Relaxed crystal structures

NaTaO3 (P4/mbm), relaxed in r2SCAN+rVV10:
{"group": "P4/mbm", "cell": {"a": 5.455, "c": 3.95}, "sites": [["Na", "2c", 0, 0.5, 0.5], ["Ta", "2a", 0, 0, 0], ["O", "2b", 0, 0, 0.5], ["O", "4g", 0.1944, 0.6944, 0]]}

NaTaSiO5 (C2/c), relaxed in r2SCAN+rVV10:
{"group": "C2/c", "cell": {"a": 6.715, "b": 8.647, "c": 7.312, "beta": 115.2}, "sites": [["Na", "4e", 0, 0.3322, 0.25], ["Ta", "4a", 0, 0, 0], ["Si", "4e", 0, 0.6811, 0.25], ["O", "4e", 0, 0.0738, 0.25], ["O", "8f", 0.0957, 0.2098, 0.6231], ["O", "8f", 0.1892, 0.4337, 0.9043]]}

KNaLaTaO5 (P4/nmm), relaxed in r2SCAN+rVV10:
{"group": "P4/nmm", "origin": 2, "cell": {"a": 5.777, "c": 8.221}, "sites": [["K", "2a", 0.75, 0.25, 0], ["Na", "2c", 0.25, 0.25, 0.2415], ["La", "2b", 0.75, 0.25, 0.5], ["Ta", "2c", 0.25, 0.25, 0.7472], ["O", "2c", 0.25, 0.25, 0.9708], ["O", "8j", 0.0209, 0.0209, 0.677]]}

RbNaTa2O6 (P4/mmm), relaxed in r2SCAN+rVV10:
{"group": "P4/mmm", "cell": {"a": 3.981, "c": 7.954}, "sites": [["Rb", "1a", 0, 0, 0], ["Na", "1b", 0, 0, 0.5], ["Ta", "2h", 0.5, 0.5, 0.2544], ["O", "1c", 0.5, 0.5, 0], ["O", "1d", 0.5, 0.5, 0.5], ["O", "4i", 0, 0.5, 0.2598]]}

RbNaTa2O6 (Fm-3m), relaxed in r2SCAN+rVV10:
{"group": "Fm-3m", "cell": {"a": 7.966}, "sites": [["Rb", "4a", 0, 0, 0], ["Na", "4b", 0.5, 0.5, 0.5], ["Ta", "8c", 0.25, 0.25, 0.25], ["O", "24d", 0, 0.25, 0.25]]}

RbNaTa2O6 (Amm2), relaxed in r2SCAN+rVV10:
{"group": "Amm2", "cell": {"a": 7.95, "b": 5.634, "c": 5.637}, "sites": [["Rb", "2a", 0, 0, 0], ["Na", "2b", 0.5, 0, 0.0147], ["Ta", "4c", 0.2544, 0, 0.5049], ["O", "2a", 0, 0, 0.4966], ["O", "2b", 0.5, 0, 0.4914], ["O", "8f", 0.2598, 0.2497, 0.2454]]}
